Relaxed structures from a DFT study of CH2CCC adsorbed on Ni/Si-terminated NiSi(111)

They can include metastable forms and reference structures, such as a clean host or a free molecule. Learned potentials proposed many of the starting structures, and made any amorphous part.

A slab (C4H2Ni42Si48), relaxed in rev-vdW-DF2 with the first 51 atoms held:
96
Lattice="12.2077 0 0 -3.6401 9.4845 0 0 0 25" pbc="T T F"
Si 10.925 0.632 6
Si 5.643 3.794 6
Si 0.36 6.955 6
Ni 10.224 2.833 6.214
Ni 4.942 5.995 6.214
Ni -0.341 9.156 6.214
Si 5.426 0.475 6.349
Si 0.144 3.637 6.349
Si 7.069 6.798 6.349
Si 1.746 1.488 6.425
Si 8.671 4.65 6.425
Si 3.389 7.811 6.425
Ni 3.874 2.291 6.56
Ni -1.409 5.453 6.56
Ni 5.516 8.614 6.56
Si 8.455 1.331 6.774
Si 3.172 4.492 6.774
Si -2.11 7.654 6.774
Ni 6.365 2.25 7.511
Ni 1.083 5.412 7.511
Ni 8.008 8.573 7.511
Ni -0.119 1.743 7.78
Ni 6.806 4.905 7.78
Ni 1.523 8.066 7.78
Si 9.998 2.662 8.517
Si 4.716 5.824 8.517
Si -0.567 8.985 8.517
Ni 2.372 1.702 8.731
Ni 9.297 4.863 8.731
Ni 4.015 8.025 8.731
Si 6.102 0.357 8.942
Si 4.499 2.505 8.866
Si 0.82 3.518 8.942
Si -0.783 5.667 8.866
Si 7.745 6.68 8.942
Si 6.142 8.828 8.866
Ni 8.229 1.16 9.077
Ni 2.947 4.321 9.077
Ni -2.336 7.483 9.077
Si 0.603 0.2 9.291
Si 7.528 3.361 9.291
Si 2.246 6.522 9.291
Ni 10.721 1.119 10.028
Ni 5.438 4.28 10.028
Ni 0.156 7.441 10.028
Ni 4.236 0.612 10.296
Ni -1.046 3.773 10.296
Ni 5.879 6.934 10.296
Si 2.147 1.531 11.033
Si 9.072 4.692 11.033
Si 3.789 7.854 11.033
Ni 1.447 3.731 11.196
Ni 6.721 0.559 11.303
Ni 8.351 6.896 11.289
Si 8.856 1.368 11.438
Si 3.573 4.524 11.391
Si -1.704 7.668 11.417
Si 6.803 8.704 11.435
Si 5.155 2.381 11.468
Ni 7.298 3.148 11.525
Si -0.11 5.529 11.481
Ni 0.401 0.014 11.591
Ni 2.021 6.336 11.595
Si -0.301 2.234 11.763
Si 6.605 5.371 11.801
Si 1.324 8.539 11.778
Ni 4.514 6.279 12.498
Ni -0.738 9.461 12.528
Ni 9.734 3.12 12.668
Ni 3.273 2.64 12.812
Ni -1.979 5.759 12.854
Ni 4.94 8.967 12.855
Si 1.257 3.456 13.575
Ni 7.441 8.773 13.62
Si 6.429 0.606 13.725
Ni 5.703 2.718 13.696
Ni 0.374 5.67 13.732
Si 8.206 6.55 13.672
Si 7.817 3.601 13.787
Ni -0.318 1.814 13.944
Si 9.773 1.19 14.037
Ni 6.306 5.199 14.03
Si 2.525 6.019 13.979
Si -0.987 7.58 14.025
Ni 1.241 8.333 14.002
Si -2.632 9.426 13.969
Si 4.197 4.404 14.053
Si 4.072 1.04 14.3
Si -1.077 4.013 14.335
Si 5.83 7.345 14.347
C 2.988 7.677 14.513
C 4.219 8.267 14.844
C 7.804 0.207 14.938
C 8.752 1.069 15.653
H 8.336 2.024 16
H 9.326 0.559 16.438

A slab (C4H2Ni42Si48), relaxed in rev-vdW-DF2 with the first 51 atoms held:
96
Lattice="12.2077 0 0 -3.6401 9.4845 0 0 0 25" pbc="T T F"
Si 10.925 0.632 6
Si 5.643 3.794 6
Si 0.36 6.955 6
Ni 10.224 2.833 6.214
Ni 4.942 5.995 6.214
Ni -0.341 9.156 6.214
Si 5.426 0.475 6.349
Si 0.144 3.637 6.349
Si 7.069 6.798 6.349
Si 1.746 1.488 6.425
Si 8.671 4.65 6.425
Si 3.389 7.811 6.425
Ni 3.874 2.291 6.56
Ni -1.409 5.453 6.56
Ni 5.516 8.614 6.56
Si 8.455 1.331 6.774
Si 3.172 4.492 6.774
Si -2.11 7.654 6.774
Ni 6.365 2.25 7.511
Ni 1.083 5.412 7.511
Ni 8.008 8.573 7.511
Ni -0.119 1.743 7.78
Ni 6.806 4.905 7.78
Ni 1.523 8.066 7.78
Si 9.998 2.662 8.517
Si 4.716 5.824 8.517
Si -0.567 8.985 8.517
Ni 2.372 1.702 8.731
Ni 9.297 4.863 8.731
Ni 4.015 8.025 8.731
Si 6.102 0.357 8.942
Si 4.499 2.505 8.866
Si 0.82 3.518 8.942
Si -0.783 5.667 8.866
Si 7.745 6.68 8.942
Si 6.142 8.828 8.866
Ni 8.229 1.16 9.077
Ni 2.947 4.321 9.077
Ni -2.336 7.483 9.077
Si 0.603 0.2 9.291
Si 7.528 3.361 9.291
Si 2.246 6.522 9.291
Ni 10.721 1.119 10.028
Ni 5.438 4.28 10.028
Ni 0.156 7.441 10.028
Ni 4.236 0.612 10.296
Ni -1.046 3.773 10.296
Ni 5.879 6.934 10.296
Si 2.147 1.531 11.033
Si 9.072 4.692 11.033
Si 3.789 7.854 11.033
Ni 6.718 0.579 11.216
Ni 1.424 3.736 11.225
Ni 8.365 6.89 11.268
Si 8.865 1.366 11.405
Si 3.556 4.545 11.378
Si -1.694 7.691 11.415
Si 6.837 8.706 11.424
Si 5.135 2.397 11.476
Si -0.109 5.544 11.472
Ni 0.4 0.022 11.59
Ni 7.297 3.144 11.563
Ni 2.023 6.388 11.626
Si -0.337 2.235 11.805
Si 6.614 5.369 11.811
Si 1.337 8.584 11.842
Ni 4.517 6.285 12.481
Ni 2.881 0.016 12.579
Ni 9.678 3.112 12.715
Ni 4.95 8.87 12.704
Ni 3.23 2.692 12.811
Ni -1.992 5.777 12.847
Si 6.388 0.753 13.527
Si 1.205 3.46 13.616
Ni 7.442 8.82 13.632
Ni 5.637 2.823 13.723
Ni 0.391 5.727 13.709
Si 8.198 6.597 13.651
Si 0.968 0.12 13.949
Si 7.785 3.626 13.862
Si 9.581 1.097 14.017
Ni -0.519 1.89 14.008
Si 4.148 4.513 14.05
Ni 6.3 5.251 14.043
Si 2.544 6.212 13.989
Si -1.053 7.603 14.006
Ni 1.147 8.469 14.111
Si 4.058 1.169 14.336
Si -1.107 4.116 14.321
Si 5.8 7.397 14.322
C 7.938 0.29 14.465
C 4.24 8.393 14.758
C 2.949 7.721 15.031
C 2.067 8.198 16.012
H 1.314 7.545 16.455
H 2.328 9.092 16.588

A slab (C4H2Ni42Si48), relaxed in rev-vdW-DF2 with the first 51 atoms held:
96
Lattice="12.2077 0 0 -3.6401 9.4845 0 0 0 25" pbc="T T F"
Si 10.925 0.632 6
Si 5.643 3.794 6
Si 0.36 6.955 6
Ni 10.224 2.833 6.214
Ni 4.942 5.995 6.214
Ni -0.341 9.156 6.214
Si 5.426 0.475 6.349
Si 0.144 3.637 6.349
Si 7.069 6.798 6.349
Si 1.746 1.488 6.425
Si 8.671 4.65 6.425
Si 3.389 7.811 6.425
Ni 3.874 2.291 6.56
Ni -1.409 5.453 6.56
Ni 5.516 8.614 6.56
Si 8.455 1.331 6.774
Si 3.172 4.492 6.774
Si -2.11 7.654 6.774
Ni 6.365 2.25 7.511
Ni 1.083 5.412 7.511
Ni 8.008 8.573 7.511
Ni -0.119 1.743 7.78
Ni 6.806 4.905 7.78
Ni 1.523 8.066 7.78
Si 9.998 2.662 8.517
Si 4.716 5.824 8.517
Si -0.567 8.985 8.517
Ni 2.372 1.702 8.731
Ni 9.297 4.863 8.731
Ni 4.015 8.025 8.731
Si 6.102 0.357 8.942
Si 4.499 2.505 8.866
Si 0.82 3.518 8.942
Si -0.783 5.667 8.866
Si 7.745 6.68 8.942
Si 6.142 8.828 8.866
Ni 8.229 1.16 9.077
Ni 2.947 4.321 9.077
Ni -2.336 7.483 9.077
Si 0.603 0.2 9.291
Si 7.528 3.361 9.291
Si 2.246 6.522 9.291
Ni 10.721 1.119 10.028
Ni 5.438 4.28 10.028
Ni 0.156 7.441 10.028
Ni 4.236 0.612 10.296
Ni -1.046 3.773 10.296
Ni 5.879 6.934 10.296
Si 2.147 1.531 11.033
Si 9.072 4.692 11.033
Si 3.789 7.854 11.033
Ni 8.37 6.899 11.191
Ni 6.707 0.57 11.291
Ni 1.421 3.723 11.284
Si 8.86 1.304 11.408
Si 5.195 2.381 11.411
Si 3.567 4.505 11.445
Si -1.711 7.684 11.379
Si -0.143 5.544 11.473
Si 6.862 8.693 11.53
Ni 0.417 0.044 11.615
Ni 7.335 3.177 11.586
Ni 2.028 6.301 11.614
Si -0.33 2.224 11.798
Si 6.623 5.405 11.777
Si 1.344 8.529 11.781
Ni -0.744 9.428 12.444
Ni 9.745 3.121 12.492
Ni 4.447 6.266 12.688
Ni 3.331 2.52 12.759
Ni -2.061 5.861 12.806
Ni 4.961 8.876 12.848
Ni 5.856 2.365 13.602
Si 0.857 3.673 13.617
Si 8.199 6.716 13.584
Si 6.568 0.115 13.668
Ni 0.264 5.85 13.696
Ni 7.443 8.945 13.782
Si 4.562 4.198 13.921
Si 1.095 0.41 14.037
Si 9.406 1.199 14.048
Ni -0.687 1.956 13.95
Si 7.946 3.214 13.973
Ni 6.584 5.055 13.967
Si 2.455 6.514 14.019
Si -1.217 7.729 14.022
Ni 1.018 8.262 13.983
Si 4.232 0.944 14.35
Si -1.412 4.184 14.348
Si 5.905 7.27 14.305
C 2.515 1.672 14.581
C 2.307 3.084 14.678
C 3.158 4.158 15.108
C 2.719 5.393 15.711
H 3.526 5.944 16.221
H 1.789 5.38 16.294

A slab (C4H2Ni42Si48), relaxed in rev-vdW-DF2 with the first 51 atoms held:
96
Lattice="12.2077 0 0 -3.6401 9.4845 0 0 0 25" pbc="T T F"
Si 10.925 0.632 6
Si 5.643 3.794 6
Si 0.36 6.955 6
Ni 10.224 2.833 6.214
Ni 4.942 5.995 6.214
Ni -0.341 9.156 6.214
Si 5.426 0.475 6.349
Si 0.144 3.637 6.349
Si 7.069 6.798 6.349
Si 1.746 1.488 6.425
Si 8.671 4.65 6.425
Si 3.389 7.811 6.425
Ni 3.874 2.291 6.56
Ni -1.409 5.453 6.56
Ni 5.516 8.614 6.56
Si 8.455 1.331 6.774
Si 3.172 4.492 6.774
Si -2.11 7.654 6.774
Ni 6.365 2.25 7.511
Ni 1.083 5.412 7.511
Ni 8.008 8.573 7.511
Ni -0.119 1.743 7.78
Ni 6.806 4.905 7.78
Ni 1.523 8.066 7.78
Si 9.998 2.662 8.517
Si 4.716 5.824 8.517
Si -0.567 8.985 8.517
Ni 2.372 1.702 8.731
Ni 9.297 4.863 8.731
Ni 4.015 8.025 8.731
Si 6.102 0.357 8.942
Si 4.499 2.505 8.866
Si 0.82 3.518 8.942
Si -0.783 5.667 8.866
Si 7.745 6.68 8.942
Si 6.142 8.828 8.866
Ni 8.229 1.16 9.077
Ni 2.947 4.321 9.077
Ni -2.336 7.483 9.077
Si 0.603 0.2 9.291
Si 7.528 3.361 9.291
Si 2.246 6.522 9.291
Ni 10.721 1.119 10.028
Ni 5.438 4.28 10.028
Ni 0.156 7.441 10.028
Ni 4.236 0.612 10.296
Ni -1.046 3.773 10.296
Ni 5.879 6.934 10.296
Si 2.147 1.531 11.033
Si 9.072 4.692 11.033
Si 3.789 7.854 11.033
Ni 6.717 0.567 11.243
Ni 1.431 3.725 11.264
Ni 8.357 6.886 11.28
Si 8.848 1.365 11.411
Si 3.583 4.5 11.42
Si -1.692 7.679 11.386
Si 6.813 8.713 11.394
Ni 0.4 0.014 11.538
Si 5.18 2.373 11.487
Si -0.085 5.546 11.451
Ni 7.326 3.2 11.639
Ni 2.048 6.327 11.595
Si -0.32 2.22 11.779
Si 6.583 5.379 11.768
Si 1.322 8.545 11.793
Ni 9.754 3.13 12.582
Ni 4.485 6.282 12.627
Ni -0.804 9.458 12.579
Ni -1.983 5.763 12.748
Ni 4.947 8.91 12.823
Ni 3.281 2.586 12.853
Si 6.551 0.234 13.626
Ni 7.394 9.008 13.572
Ni 5.746 2.47 13.723
Si 1.224 3.472 13.668
Ni 0.42 5.673 13.706
Si 8.64 7.117 13.759
Si 0.957 0.214 13.907
Ni 6.305 4.901 13.937
Si 9.512 1.191 13.974
Ni -0.529 1.943 13.963
Si 4.148 4.333 14.038
Si 2.551 6.371 13.954
Si -1.047 7.523 13.99
Ni 1.133 8.184 13.996
Si 6.045 7.26 14.102
Si 7.898 2.906 14.223
Si 4.197 0.909 14.269
Si -1.239 4.167 14.303
C 7.393 6.286 14.993
C 7.702 5.02 15.38
C 8.601 4.039 15.55
C 10.011 4.169 16.017
H 10.361 3.321 16.624
H 10.194 5.111 16.559

A slab (C4H2Ni42Si48), relaxed in rev-vdW-DF2 with the first 51 atoms held:
96
Lattice="12.2077 0 0 -3.6401 9.4845 0 0 0 25" pbc="T T F"
Si 10.925 0.632 6
Si 5.643 3.794 6
Si 0.36 6.955 6
Ni 10.224 2.833 6.214
Ni 4.942 5.995 6.214
Ni -0.341 9.156 6.214
Si 5.426 0.475 6.349
Si 0.144 3.637 6.349
Si 7.069 6.798 6.349
Si 1.746 1.488 6.425
Si 8.671 4.65 6.425
Si 3.389 7.811 6.425
Ni 3.874 2.291 6.56
Ni -1.409 5.453 6.56
Ni 5.516 8.614 6.56
Si 8.455 1.331 6.774
Si 3.172 4.492 6.774
Si -2.11 7.654 6.774
Ni 6.365 2.25 7.511
Ni 1.083 5.412 7.511
Ni 8.008 8.573 7.511
Ni -0.119 1.743 7.78
Ni 6.806 4.905 7.78
Ni 1.523 8.066 7.78
Si 9.998 2.662 8.517
Si 4.716 5.824 8.517
Si -0.567 8.985 8.517
Ni 2.372 1.702 8.731
Ni 9.297 4.863 8.731
Ni 4.015 8.025 8.731
Si 6.102 0.357 8.942
Si 4.499 2.505 8.866
Si 0.82 3.518 8.942
Si -0.783 5.667 8.866
Si 7.745 6.68 8.942
Si 6.142 8.828 8.866
Ni 8.229 1.16 9.077
Ni 2.947 4.321 9.077
Ni -2.336 7.483 9.077
Si 0.603 0.2 9.291
Si 7.528 3.361 9.291
Si 2.246 6.522 9.291
Ni 10.721 1.119 10.028
Ni 5.438 4.28 10.028
Ni 0.156 7.441 10.028
Ni 4.236 0.612 10.296
Ni -1.046 3.773 10.296
Ni 5.879 6.934 10.296
Si 2.147 1.531 11.033
Si 9.072 4.692 11.033
Si 3.789 7.854 11.033
Ni 8.398 6.885 11.19
Ni 6.677 0.555 11.318
Si 8.845 1.311 11.421
Si 5.164 2.397 11.398
Ni 1.418 3.72 11.36
Si 3.56 4.537 11.433
Si -1.679 7.671 11.439
Si -0.09 5.535 11.511
Si 6.805 8.668 11.509
Ni -3.27 9.465 11.549
Ni 7.325 3.163 11.58
Ni 2.039 6.351 11.588
Si -0.342 2.183 11.784
Si 6.668 5.4 11.758
Si 1.255 8.543 11.787
Ni 9.771 3.114 12.524
Ni 4.557 6.298 12.545
Ni 2.78 0.005 12.612
Ni 3.317 2.626 12.765
Ni -1.944 5.756 12.866
Ni 4.886 8.878 12.886
Ni 5.785 2.458 13.591
Si 8.255 6.687 13.587
Si 6.482 0.249 13.689
Ni 7.31 8.839 13.738
Si 1.094 3.243 13.754
Ni 0.547 5.614 13.816
Si 2.742 6.988 13.807
Si 0.849 0.101 13.909
Si 4.517 4.338 13.945
Si 9.409 1.189 14.04
Ni -0.65 1.825 13.97
Si 7.902 3.133 13.963
Ni 6.615 5.016 13.953
Ni 0.972 8.33 13.974
Si -1.144 7.555 14.058
Si 4.065 1.073 14.311
Si -1.166 4.077 14.284
Si 5.885 7.174 14.339
C 2.264 5.494 14.755
C 2.495 3.047 14.948
C 3.021 4.399 15.049
C 3.034 1.89 15.728
H 2.243 1.195 16.058
H 3.623 2.215 16.596
